Relaxed structures: Fm-3m Cu(100) on P-6m2 NbN(10-10)

5 cells of Cu(100) on 4 of NbN(10-10), with [031] along [0001]; the film is strained by +4.5% and +1.8% in the plane and −4.7% along its normal. The learned potential PET-MAD placed the film on the substrate, for up to three pairs of terminations. DFT then relaxed up to 6 Å on each side of the interface, with the rest of the substrate held and the rest of the film rigid, and the same atoms of each slab alone.

The interface (Cu35N20Nb20), relaxed in r2SCAN+rVV10:
75
Lattice="5.7455 0 0 0 5.8961 0 0 0 36" pbc="T T F"
Nb 0 2.946 6.575
Nb 2.872 2.946 6.575
Nb 0 5.895 6.575
Nb 2.872 5.895 6.575
N 1.434 1.471 7.417
N 4.307 1.471 7.417
N 1.434 4.419 7.417
N 4.307 4.419 7.417
Nb 2.872 1.473 9.102
Nb 5.744 1.473 9.102
Nb 2.872 4.421 9.102
Nb 5.744 4.421 9.102
N 1.434 2.947 9.963
N 4.306 2.947 9.963
N 1.434 5.895 9.963
N 4.306 5.895 9.963
Nb 0 0 11.666
Nb 2.873 0 11.666
Nb 0 2.948 11.666
Nb 2.873 2.948 11.666
N 1.436 1.474 12.517
N 4.309 1.474 12.517
N 1.436 4.422 12.517
N 4.309 4.422 12.517
Nb 0 1.476 14.222
Nb 2.872 1.474 14.225
Nb 0 4.422 14.222
Nb 2.873 4.423 14.225
N 1.435 0.005 15.078
N 4.312 2.946 15.072
N 1.433 2.951 15.072
N 4.31 5.892 15.078
Nb -0.001 0.001 16.785
Nb 2.872 0.001 16.801
Nb 2.872 2.949 16.782
Nb 5.745 2.949 16.796
N 1.462 1.504 17.463
N 4.335 1.452 17.457
N 1.409 4.446 17.457
N 4.282 4.395 17.462
Cu 4.998 1.248 19.309
Cu 1.664 2.199 19.311
Cu 4.074 3.707 19.311
Cu 0.741 4.656 19.308
Cu 2.868 0.006 19.627
Cu 5.742 2.953 21.038
Cu 1.055 0.599 21.079
Cu 3.43 1.862 21.084
Cu 2.307 4.045 21.085
Cu 4.681 5.308 21.079
Cu 2.868 0.006 22.715
Cu 5.145 1.201 22.782
Cu 1.701 2.345 22.787
Cu 4.036 3.562 22.787
Cu 0.592 4.706 22.782
Cu 1.145 0.595 24.459
Cu 3.443 1.774 24.459
Cu 5.741 2.954 24.459
Cu 2.294 4.133 24.459
Cu 4.592 5.312 24.459
Cu 2.868 0.007 26.129
Cu 5.166 1.186 26.129
Cu 1.718 2.365 26.129
Cu 4.017 3.544 26.129
Cu 0.569 4.724 26.129
Cu 1.142 0.595 27.833
Cu 3.441 1.774 27.833
Cu 5.739 2.953 27.833
Cu 2.292 4.133 27.833
Cu 4.59 5.312 27.833
Cu 2.865 0.005 29.471
Cu 5.163 1.185 29.471
Cu 1.716 2.364 29.471
Cu 4.014 3.543 29.471
Cu 0.567 4.722 29.471

The strained slab of Fm-3m Cu(100) alone (Cu35), relaxed in r2SCAN+rVV10:
35
Lattice="5.7455 0 0 0 5.8961 0 0 0 23.04" pbc="T T F"
Cu 2.864 0.008 6.481
Cu 5.163 1.188 6.481
Cu 1.716 2.367 6.481
Cu 4.014 3.547 6.481
Cu 0.567 4.726 6.481
Cu 1.141 0.599 8.125
Cu 3.44 1.778 8.124
Cu 5.737 2.957 8.124
Cu 2.29 4.136 8.125
Cu 4.589 5.315 8.125
Cu 2.865 0.009 9.826
Cu 5.163 1.188 9.826
Cu 1.716 2.367 9.826
Cu 4.014 3.546 9.826
Cu 0.567 4.726 9.826
Cu 1.142 0.598 11.521
Cu 3.44 1.777 11.521
Cu 5.738 2.957 11.521
Cu 2.291 4.136 11.521
Cu 4.589 5.315 11.521
Cu 2.865 0.01 13.19
Cu 5.163 1.189 13.19
Cu 1.716 2.368 13.19
Cu 4.014 3.547 13.19
Cu 0.566 4.727 13.19
Cu 1.139 0.598 14.895
Cu 3.438 1.777 14.895
Cu 5.736 2.956 14.895
Cu 2.289 4.136 14.895
Cu 4.587 5.315 14.895
Cu 2.862 0.009 16.533
Cu 5.16 1.188 16.533
Cu 1.713 2.367 16.533
Cu 4.011 3.546 16.533
Cu 0.564 4.726 16.533
